Relaxed structures from a DFT study of Cr on Ge's site in Ge (Fd-3m)

They can include metastable forms and reference structures, such as a clean host or a free molecule. Learned potentials proposed many of the starting structures, and made any amorphous part.

A periodic cell (CrGe215, net moment 2 μB), relaxed in HSE06:
216
Lattice="-16.9712 0.0001 0 -0.0001 16.9732 0 0 0 -16.9735" pbc="T T T"
Ge -16.265 0.707 -16.267
Ge -10.605 0.71 -16.265
Ge -4.95 0.708 -16.266
Ge -13.436 3.536 -16.266
Ge -7.78 3.535 -16.265
Ge -2.121 3.537 -16.267
Ge -16.264 6.367 -16.266
Ge -10.607 6.365 -16.266
Ge -4.958 6.357 -16.265
Ge -13.438 9.194 -16.266
Ge -7.778 9.195 -16.267
Ge -2.135 9.18 -16.253
Ge -16.251 12.037 -16.252
Ge -10.607 12.022 -16.267
Ge -4.948 12.023 -16.266
Ge -2.121 14.85 -16.266
Ge -13.427 14.86 -16.265
Ge -7.779 14.852 -16.266
Ge -12.021 2.122 -14.852
Ge -6.364 2.122 -14.851
Ge -0.707 2.122 -14.852
Ge -14.85 4.951 -14.852
Ge -9.193 4.951 -14.852
Ge -3.535 4.95 -14.852
Ge -12.022 7.78 -14.852
Ge -6.365 7.78 -14.852
Ge -9.193 10.608 -14.852
Ge -12.021 13.437 -14.852
Ge -6.364 13.437 -14.852
Ge -14.85 16.267 -14.852
Ge -9.193 16.266 -14.852
Ge -3.535 16.265 -14.852
Ge -0.711 7.773 -14.846
Ge -14.844 10.612 -14.845
Ge -3.542 10.605 -14.846
Ge -0.703 13.444 -14.845
Ge -13.435 0.708 -13.437
Ge -7.778 0.707 -13.437
Ge -2.122 0.708 -13.438
Ge -16.264 3.536 -13.438
Ge -10.607 3.536 -13.437
Ge -4.95 3.536 -13.437
Ge -13.436 6.366 -13.438
Ge -7.779 6.365 -13.437
Ge -2.123 6.357 -13.429
Ge -16.264 9.194 -13.439
Ge -10.607 9.194 -13.438
Ge -4.958 9.193 -13.429
Ge -13.427 12.024 -13.429
Ge -7.779 12.023 -13.438
Ge -2.122 12.023 -13.439
Ge -16.263 14.86 -13.429
Ge -10.607 14.852 -13.437
Ge -4.949 14.851 -13.438
Ge -14.849 2.122 -12.023
Ge -9.193 2.122 -12.023
Ge -3.536 2.122 -12.023
Ge -0.705 4.946 -12.018
Ge -12.022 4.951 -12.023
Ge -6.364 4.951 -12.023
Ge -14.85 7.78 -12.023
Ge -9.193 7.779 -12.023
Ge -3.535 7.78 -12.022
Ge -12.016 10.606 -12.018
Ge -6.369 10.611 -12.018
Ge -0.707 10.608 -12.025
Ge -14.851 13.437 -12.022
Ge -9.193 13.438 -12.023
Ge -3.535 13.437 -12.023
Ge -12.022 16.266 -12.023
Ge -6.364 16.266 -12.023
Ge -0.709 16.271 -12.018
Ge -16.263 0.71 -10.606
Ge -10.607 0.707 -10.608
Ge -4.95 0.707 -10.609
Ge -13.435 3.537 -10.609
Ge -7.779 3.536 -10.608
Ge -2.122 3.534 -10.607
Ge -16.264 6.365 -10.608
Ge -10.607 6.365 -10.609
Ge -4.95 6.365 -10.608
Ge -13.436 9.194 -10.608
Ge -7.78 9.193 -10.607
Ge -2.121 9.195 -10.609
Ge -16.265 12.022 -10.608
Ge -10.605 12.024 -10.606
Ge -4.95 12.023 -10.608
Ge -13.435 14.852 -10.608
Ge -7.778 14.852 -10.609
Ge -2.122 14.852 -10.608
Ge -12.021 2.122 -9.194
Ge -6.364 2.122 -9.194
Ge -0.707 2.122 -9.194
Ge -14.849 4.951 -9.194
Ge -9.193 4.951 -9.194
Ge -3.536 4.951 -9.194
Ge -12.021 7.779 -9.194
Ge -6.364 7.779 -9.194
Ge -0.707 7.78 -9.194
Ge -14.85 10.608 -9.194
Ge -9.193 10.608 -9.194
Ge -3.536 10.608 -9.194
Ge -12.022 13.438 -9.194
Ge -6.364 13.438 -9.194
Ge -0.707 13.437 -9.194
Ge -14.85 16.266 -9.194
Ge -9.193 16.266 -9.194
Ge -3.536 16.266 -9.194
Ge -13.435 0.707 -7.779
Ge -7.779 0.707 -7.779
Ge -2.123 0.709 -7.782
Ge -16.263 3.534 -7.782
Ge -10.607 3.536 -7.779
Ge -4.95 3.536 -7.779
Ge -13.435 6.365 -7.78
Ge -7.778 6.365 -7.779
Ge -2.122 6.365 -7.78
Ge -16.265 9.195 -7.779
Ge -10.605 9.193 -7.782
Ge -4.95 9.194 -7.78
Ge -13.436 12.023 -7.78
Ge -7.781 12.024 -7.782
Ge -2.121 12.022 -7.779
Ge -16.264 14.851 -7.78
Ge -10.607 14.852 -7.779
Ge -4.95 14.852 -7.78
Ge -14.85 2.121 -6.365
Ge -9.193 2.122 -6.365
Ge -3.536 2.122 -6.365
Ge -0.709 4.946 -6.37
Ge -12.021 4.951 -6.365
Ge -6.364 4.951 -6.365
Ge -14.85 7.78 -6.366
Ge -9.192 7.779 -6.365
Ge -3.535 7.78 -6.364
Ge -12.016 10.611 -6.37
Ge -6.369 10.606 -6.37
Ge -0.707 10.608 -6.363
Ge -14.851 13.437 -6.364
Ge -9.193 13.438 -6.365
Ge -3.535 13.437 -6.366
Ge -12.022 16.266 -6.365
Ge -6.364 16.266 -6.365
Ge -0.705 16.271 -6.37
Ge -16.264 0.708 -4.95
Ge -10.607 0.707 -4.951
Ge -4.95 0.707 -4.951
Ge -13.435 3.536 -4.951
Ge -7.778 3.536 -4.951
Ge -2.122 3.536 -4.95
Ge -16.263 6.357 -4.959
Ge -10.607 6.365 -4.951
Ge -13.427 9.193 -4.959
Ge -7.779 9.194 -4.95
Ge -10.607 12.023 -4.95
Ge -4.958 12.024 -4.959
Ge -7.779 14.852 -4.951
Ge -2.123 14.86 -4.959
Ge -4.949 6.366 -4.95
Ge -2.121 9.194 -4.948
Ge -16.264 12.023 -4.948
Ge -13.436 14.851 -4.95
Ge -12.022 2.121 -3.536
Ge -6.364 2.122 -3.536
Ge -0.707 2.122 -3.536
Ge -14.85 4.95 -3.535
Ge -9.193 4.951 -3.536
Ge -3.535 4.951 -3.536
Ge -12.021 7.78 -3.536
Ge -6.364 7.78 -3.536
Ge -0.703 7.773 -3.543
Ge -14.843 10.604 -3.543
Ge -9.193 10.608 -3.536
Ge -3.542 10.612 -3.542
Ge -12.022 13.437 -3.535
Ge -6.365 13.437 -3.535
Ge -0.711 13.443 -3.542
Ge -14.851 16.265 -3.536
Ge -9.193 16.266 -3.536
Ge -3.535 16.267 -3.536
Ge -13.436 0.708 -2.122
Ge -7.781 0.709 -2.123
Ge -2.121 0.707 -2.121
Ge -16.265 3.536 -2.121
Ge -10.605 3.534 -2.123
Ge -4.95 3.536 -2.122
Ge -13.427 6.357 -2.123
Ge -7.779 6.365 -2.122
Ge -2.122 6.367 -2.122
Ge -16.25 9.18 -2.136
Ge -10.607 9.195 -2.121
Ge -4.948 9.194 -2.122
Ge -13.438 12.023 -2.121
Ge -7.779 12.022 -2.121
Ge -2.135 12.036 -2.135
Ge -16.264 14.849 -2.121
Ge -10.607 14.851 -2.122
Ge -4.958 14.86 -2.123
Ge -14.85 2.122 -0.707
Ge -9.193 2.122 -0.707
Ge -3.535 2.122 -0.707
Ge -12.016 4.946 -0.705
Ge -6.369 4.946 -0.71
Ge -0.707 4.953 -0.707
Ge -14.844 7.773 -0.711
Ge -9.193 7.78 -0.707
Ge -3.542 7.773 -0.704
Ge -12.023 10.608 -0.707
Ge -6.362 10.608 -0.707
Cr -0.707 10.608 -0.707
Ge -14.844 13.444 -0.703
Ge -9.193 13.437 -0.707
Ge -3.542 13.444 -0.711
Ge -12.016 16.271 -0.709
Ge -6.369 16.271 -0.705
Ge -0.707 16.264 -0.707

A periodic cell (CrGe215, charge -2, net moment 4 μB), relaxed in HSE06:
216
Lattice="-16.9712 0.0001 0 -0.0001 16.9732 0 0 0 -16.9735" pbc="T T T"
Ge -2.161 9.154 -16.359
Ge -16.225 12.063 -16.36
Ge -16.265 0.705 -16.266
Ge -10.594 0.72 -16.263
Ge -4.95 0.709 -16.264
Ge -13.435 3.535 -16.264
Ge -7.791 3.523 -16.263
Ge -2.12 3.539 -16.266
Ge -4.995 6.32 -16.267
Ge -16.26 6.376 -16.266
Ge -10.606 6.365 -16.264
Ge -13.446 9.191 -16.266
Ge -7.775 9.196 -16.266
Ge -10.61 12.022 -16.266
Ge -4.939 12.026 -16.266
Ge -2.125 14.842 -16.266
Ge -13.391 14.897 -16.267
Ge -7.779 14.852 -16.264
Ge -14.857 4.952 -14.854
Ge -12.022 7.787 -14.854
Ge -0.755 7.79 -14.891
Ge -3.525 10.56 -14.891
Ge -14.861 10.657 -14.891
Ge -6.363 13.43 -14.854
Ge -0.659 13.426 -14.891
Ge -3.528 16.265 -14.854
Ge -12.023 2.122 -14.848
Ge -6.362 2.122 -14.848
Ge -0.707 2.122 -14.85
Ge -9.192 4.952 -14.848
Ge -3.538 4.95 -14.848
Ge -6.364 7.777 -14.848
Ge -9.192 10.609 -14.85
Ge -12.021 13.44 -14.848
Ge -14.847 16.267 -14.848
Ge -9.193 16.265 -14.848
Ge -16.276 9.206 -13.494
Ge -2.11 12.011 -13.494
Ge -13.438 0.709 -13.433
Ge -7.775 0.705 -13.436
Ge -2.122 0.709 -13.432
Ge -16.263 3.535 -13.432
Ge -10.61 3.539 -13.436
Ge -4.947 3.535 -13.433
Ge -13.439 6.369 -13.441
Ge -7.779 6.368 -13.433
Ge -2.108 6.362 -13.439
Ge -10.605 9.193 -13.432
Ge -4.953 9.207 -13.439
Ge -13.432 12.01 -13.44
Ge -7.78 12.024 -13.432
Ge -10.606 14.849 -13.433
Ge -4.946 14.848 -13.441
Ge -16.277 14.855 -13.44
Ge -14.868 7.798 -12.051
Ge -0.707 10.608 -12.05
Ge -3.517 13.419 -12.051
Ge -14.85 2.121 -12.016
Ge -9.192 2.122 -12.024
Ge -3.535 2.123 -12.016
Ge -0.711 4.947 -12.017
Ge -12.026 4.955 -12.024
Ge -6.361 4.954 -12.021
Ge -9.191 7.78 -12.016
Ge -3.533 7.782 -12.035
Ge -12.017 10.613 -12.018
Ge -6.368 10.604 -12.017
Ge -14.852 13.435 -12.035
Ge -9.194 13.437 -12.016
Ge -12.024 16.263 -12.021
Ge -6.359 16.262 -12.024
Ge -0.703 16.27 -12.018
Ge -16.265 0.706 -10.6
Ge -10.607 0.707 -10.609
Ge -4.948 0.703 -10.606
Ge -13.437 3.541 -10.606
Ge -7.778 3.537 -10.609
Ge -2.12 3.537 -10.6
Ge -16.265 6.376 -10.618
Ge -10.611 6.367 -10.606
Ge -4.943 6.372 -10.611
Ge -13.446 9.196 -10.618
Ge -7.777 9.195 -10.6
Ge -2.117 9.199 -10.62
Ge -16.268 12.018 -10.62
Ge -10.608 12.022 -10.6
Ge -4.939 12.022 -10.618
Ge -13.442 14.846 -10.611
Ge -2.12 14.841 -10.618
Ge -7.774 14.85 -10.606
Ge -12.022 2.122 -9.194
Ge -6.363 2.122 -9.194
Ge -0.707 2.122 -9.194
Ge -14.853 4.961 -9.198
Ge -9.192 4.952 -9.194
Ge -3.532 4.961 -9.189
Ge -12.031 7.783 -9.198
Ge -6.354 7.783 -9.189
Ge -0.707 7.787 -9.194
Ge -14.857 10.609 -9.194
Ge -9.193 10.609 -9.194
Ge -3.528 10.609 -9.194
Ge -12.031 13.434 -9.189
Ge -6.354 13.434 -9.198
Ge -0.707 13.43 -9.194
Ge -14.853 16.257 -9.189
Ge -9.193 16.265 -9.194
Ge -3.532 16.257 -9.198
Ge -13.437 0.703 -7.781
Ge -7.777 0.707 -7.778
Ge -2.12 0.706 -7.787
Ge -16.265 3.538 -7.787
Ge -10.607 3.537 -7.778
Ge -4.948 3.541 -7.781
Ge -13.442 6.372 -7.776
Ge -7.774 6.367 -7.781
Ge -2.12 6.376 -7.769
Ge -16.268 9.199 -7.768
Ge -10.608 9.195 -7.787
Ge -4.939 9.196 -7.769
Ge -13.446 12.022 -7.769
Ge -7.777 12.022 -7.787
Ge -2.117 12.018 -7.768
Ge -16.265 14.841 -7.769
Ge -4.943 14.846 -7.776
Ge -10.611 14.85 -7.781
Ge -14.85 2.123 -6.372
Ge -9.192 2.122 -6.363
Ge -3.535 2.121 -6.371
Ge -0.702 4.947 -6.37
Ge -12.024 4.954 -6.367
Ge -6.359 4.955 -6.364
Ge -14.852 7.782 -6.353
Ge -9.193 7.78 -6.371
Ge -12.017 10.604 -6.37
Ge -6.368 10.613 -6.37
Ge -9.192 13.437 -6.372
Ge -3.533 13.435 -6.353
Ge -12.026 16.262 -6.364
Ge -6.361 16.264 -6.367
Ge -0.711 16.27 -6.37
Ge -3.517 7.798 -6.336
Ge -0.707 10.609 -6.337
Ge -14.868 13.419 -6.336
Ge -16.263 0.709 -4.956
Ge -10.61 0.705 -4.952
Ge -4.947 0.709 -4.955
Ge -13.438 3.535 -4.955
Ge -7.775 3.539 -4.952
Ge -2.122 3.535 -4.955
Ge -10.606 6.368 -4.954
Ge -7.78 9.193 -4.955
Ge -10.605 12.024 -4.956
Ge -7.779 14.849 -4.955
Ge -16.277 6.362 -4.948
Ge -4.945 6.37 -4.946
Ge -13.432 9.207 -4.948
Ge -2.109 9.206 -4.894
Ge -16.275 12.011 -4.894
Ge -4.953 12.01 -4.948
Ge -13.44 14.848 -4.946
Ge -2.108 14.855 -4.948
Ge -12.023 2.122 -3.539
Ge -6.362 2.122 -3.539
Ge -0.707 2.122 -3.538
Ge -14.847 4.951 -3.539
Ge -9.193 4.952 -3.539
Ge -3.528 4.952 -3.534
Ge -12.021 7.777 -3.539
Ge -6.363 7.787 -3.534
Ge -0.659 7.791 -3.496
Ge -14.86 10.56 -3.496
Ge -9.192 10.609 -3.538
Ge -3.524 10.657 -3.496
Ge -12.022 13.43 -3.534
Ge -6.364 13.44 -3.539
Ge -0.755 13.427 -3.496
Ge -14.857 16.265 -3.534
Ge -9.192 16.265 -3.539
Ge -3.538 16.267 -3.539
Ge -13.435 0.709 -2.124
Ge -7.791 0.721 -2.125
Ge -2.12 0.705 -2.121
Ge -16.265 3.539 -2.121
Ge -10.594 3.523 -2.125
Ge -4.95 3.535 -2.124
Ge -13.39 6.32 -2.12
Ge -7.779 6.365 -2.124
Ge -2.125 6.376 -2.121
Ge -10.61 9.196 -2.121
Ge -4.939 9.191 -2.121
Ge -13.446 12.027 -2.121
Ge -7.775 12.022 -2.121
Ge -16.26 14.842 -2.121
Ge -10.606 14.852 -2.124
Ge -4.995 14.897 -2.12
Ge -16.223 9.154 -2.028
Ge -2.161 12.063 -2.028
Ge -14.851 2.122 -0.707
Ge -9.192 2.122 -0.707
Ge -3.534 2.122 -0.707
Ge -11.993 4.923 -0.705
Ge -6.392 4.923 -0.709
Ge -0.707 4.959 -0.707
Ge -14.791 7.721 -0.726
Ge -3.593 7.722 -0.688
Ge -9.192 7.781 -0.707
Ge -12.029 10.609 -0.707
Ge -6.356 10.609 -0.707
Cr -0.707 10.608 -0.708
Ge -9.192 13.436 -0.707
Ge -14.792 13.496 -0.688
Ge -3.594 13.496 -0.726
Ge -11.993 16.294 -0.709
Ge -6.392 16.295 -0.705
Ge -0.707 16.258 -0.707

A periodic cell (CrGe215, charge -1, net moment 3 μB), relaxed in HSE06:
216
Lattice="-16.9712 0.0001 0 -0.0001 16.9732 0 0 0 -16.9735" pbc="T T T"
Ge -16.269 0.703 -16.27
Ge -10.616 0.709 -16.268
Ge -4.948 0.708 -16.265
Ge -13.446 3.547 -16.268
Ge -7.786 3.529 -16.264
Ge -2.12 3.544 -16.268
Ge -16.28 6.412 -16.281
Ge -10.61 6.365 -16.267
Ge -4.961 6.358 -16.265
Ge -13.449 9.195 -16.275
Ge -7.779 9.194 -16.265
Ge -16.318 11.982 -16.32
Ge -10.611 12.022 -16.27
Ge -4.953 12.026 -16.253
Ge -13.442 14.843 -16.279
Ge -2.125 14.837 -16.263
Ge -7.784 14.857 -16.263
Ge -2.222 9.263 -16.165
Ge -12.034 2.125 -14.856
Ge -6.366 2.12 -14.85
Ge -0.708 2.124 -14.855
Ge -9.2 4.947 -14.852
Ge -14.867 4.979 -14.869
Ge -12.029 7.785 -14.86
Ge -0.755 7.8 -14.851
Ge -14.871 10.621 -14.873
Ge -9.196 10.61 -14.852
Ge -12.029 13.435 -14.856
Ge -6.371 13.442 -14.851
Ge -0.7 13.413 -14.865
Ge -14.857 16.255 -14.858
Ge -9.201 16.27 -14.852
Ge -3.533 16.262 -14.854
Ge -3.539 4.953 -14.848
Ge -6.372 7.776 -14.845
Ge -3.627 10.606 -14.76
Ge -16.274 9.195 -13.45
Ge -13.444 0.703 -13.445
Ge -7.782 0.706 -13.436
Ge -2.123 0.708 -13.439
Ge -16.267 3.547 -13.447
Ge -10.615 3.533 -13.439
Ge -4.952 3.535 -13.436
Ge -13.442 6.371 -13.443
Ge -7.786 6.36 -13.436
Ge -2.122 6.358 -13.426
Ge -10.612 9.193 -13.441
Ge -5.011 9.187 -13.376
Ge -13.444 12.016 -13.445
Ge -7.785 12.025 -13.434
Ge -2.135 12.026 -13.434
Ge -16.278 14.843 -13.443
Ge -10.615 14.851 -13.44
Ge -4.951 14.853 -13.436
Ge -14.855 2.125 -12.035
Ge -9.196 2.122 -12.023
Ge -3.537 2.12 -12.021
Ge -0.712 4.943 -12.015
Ge -12.028 4.951 -12.029
Ge -6.366 4.95 -12.021
Ge -14.859 7.785 -12.03
Ge -9.198 7.779 -12.023
Ge -3.543 7.776 -12.015
Ge -12.026 10.608 -12.026
Ge -6.401 10.612 -11.986
Ge -0.712 10.609 -12.028
Ge -14.855 13.435 -12.029
Ge -9.199 13.44 -12.024
Ge -3.537 13.442 -12.016
Ge -12.027 16.268 -12.027
Ge -6.366 16.266 -12.021
Ge -0.71 16.265 -12.025
Ge -16.266 0.709 -10.617
Ge -10.609 0.706 -10.61
Ge -4.951 0.706 -10.605
Ge -13.438 3.533 -10.615
Ge -7.78 3.536 -10.607
Ge -2.123 3.529 -10.601
Ge -16.266 6.365 -10.611
Ge -10.611 6.362 -10.612
Ge -4.951 6.36 -10.601
Ge -13.44 9.193 -10.612
Ge -7.796 9.189 -10.591
Ge -2.123 9.194 -10.608
Ge -16.268 12.022 -10.611
Ge -10.61 12.023 -10.611
Ge -4.953 12.025 -10.602
Ge -13.439 14.851 -10.615
Ge -7.78 14.85 -10.607
Ge -2.124 14.857 -10.603
Ge -12.022 2.122 -9.196
Ge -6.364 2.122 -9.191
Ge -0.708 2.114 -9.194
Ge -14.851 4.947 -9.2
Ge -3.536 4.947 -9.187
Ge -9.193 4.952 -9.194
Ge -12.022 7.779 -9.199
Ge -6.364 7.779 -9.188
Ge -0.708 7.779 -9.194
Ge -14.851 10.61 -9.196
Ge -9.193 10.612 -9.194
Ge -3.535 10.609 -9.191
Ge -12.023 13.44 -9.199
Ge -6.363 13.44 -9.188
Ge -0.708 13.439 -9.194
Ge -14.851 16.27 -9.202
Ge -9.193 16.266 -9.194
Ge -3.536 16.27 -9.185
Ge -13.435 0.706 -7.782
Ge -7.777 0.706 -7.777
Ge -2.12 0.709 -7.771
Ge -16.263 3.529 -7.786
Ge -10.606 3.536 -7.78
Ge -4.948 3.533 -7.772
Ge -13.435 6.36 -7.786
Ge -7.775 6.362 -7.775
Ge -2.12 6.365 -7.776
Ge -16.263 9.194 -7.779
Ge -10.59 9.189 -7.796
Ge -4.947 9.193 -7.775
Ge -13.433 12.025 -7.785
Ge -7.776 12.023 -7.776
Ge -2.118 12.022 -7.776
Ge -16.262 14.857 -7.785
Ge -10.607 14.85 -7.78
Ge -4.947 14.851 -7.772
Ge -14.849 2.12 -6.366
Ge -9.19 2.122 -6.364
Ge -3.532 2.125 -6.352
Ge -0.703 4.943 -6.372
Ge -12.02 4.95 -6.366
Ge -6.358 4.951 -6.358
Ge -14.844 7.776 -6.372
Ge -9.188 7.779 -6.364
Ge -3.527 7.785 -6.357
Ge -11.985 10.613 -6.401
Ge -6.361 10.608 -6.361
Ge -0.703 10.609 -6.36
Ge -14.85 13.442 -6.372
Ge -9.188 13.44 -6.363
Ge -3.532 13.435 -6.358
Ge -12.02 16.266 -6.366
Ge -6.36 16.268 -6.36
Ge -0.706 16.265 -6.362
Ge -10.605 0.706 -4.951
Ge -13.435 3.535 -4.951
Ge -16.264 6.358 -4.961
Ge -10.6 6.36 -4.951
Ge -13.375 9.187 -5.011
Ge -16.252 12.026 -4.953
Ge -10.602 12.025 -4.953
Ge -13.435 14.853 -4.951
Ge -16.263 0.708 -4.948
Ge -4.942 0.703 -4.942
Ge -7.772 3.533 -4.948
Ge -2.119 3.547 -4.94
Ge -4.945 6.371 -4.945
Ge -7.775 9.193 -4.946
Ge -2.113 9.194 -4.937
Ge -4.942 12.015 -4.942
Ge -2.109 14.843 -4.945
Ge -7.772 14.851 -4.947
Ge -14.759 10.606 -3.627
Ge -12.021 2.12 -3.537
Ge -6.353 2.125 -3.531
Ge -0.707 2.124 -3.532
Ge -9.187 4.947 -3.535
Ge -14.847 4.953 -3.539
Ge -3.519 4.979 -3.519
Ge -12.014 7.776 -3.542
Ge -6.357 7.785 -3.527
Ge -0.66 7.8 -3.536
Ge -9.191 10.609 -3.535
Ge -3.515 10.621 -3.515
Ge -12.015 13.442 -3.536
Ge -6.358 13.435 -3.531
Ge -0.715 13.413 -3.522
Ge -14.853 16.262 -3.533
Ge -9.185 16.27 -3.535
Ge -3.529 16.254 -3.529
Ge -16.165 9.264 -2.221
Ge -13.438 0.708 -2.122
Ge -7.77 0.709 -2.119
Ge -2.118 0.703 -2.117
Ge -16.266 3.544 -2.119
Ge -10.601 3.529 -2.123
Ge -4.94 3.547 -2.119
Ge -13.425 6.358 -2.122
Ge -7.776 6.365 -2.12
Ge -2.106 6.412 -2.106
Ge -10.607 9.194 -2.122
Ge -4.937 9.195 -2.112
Ge -13.433 12.026 -2.134
Ge -7.776 12.022 -2.117
Ge -2.068 11.981 -2.068
Ge -16.262 14.837 -2.124
Ge -4.945 14.843 -2.108
Ge -10.602 14.857 -2.124
Ge -14.85 7.8 -0.754
Ge -14.854 2.124 -0.708
Ge -9.193 2.114 -0.707
Ge -3.532 2.124 -0.706
Ge -12.014 4.943 -0.712
Ge -6.372 4.943 -0.702
Ge -0.708 4.967 -0.707
Ge -9.193 7.779 -0.707
Ge -3.536 7.8 -0.659
Cr -0.708 10.429 -0.707
Ge -12.027 10.609 -0.712
Ge -6.36 10.609 -0.702
Ge -14.864 13.413 -0.699
Ge -9.193 13.439 -0.707
Ge -3.522 13.413 -0.715
Ge -12.024 16.265 -0.709
Ge -6.362 16.265 -0.705
Ge -0.708 16.252 -0.707
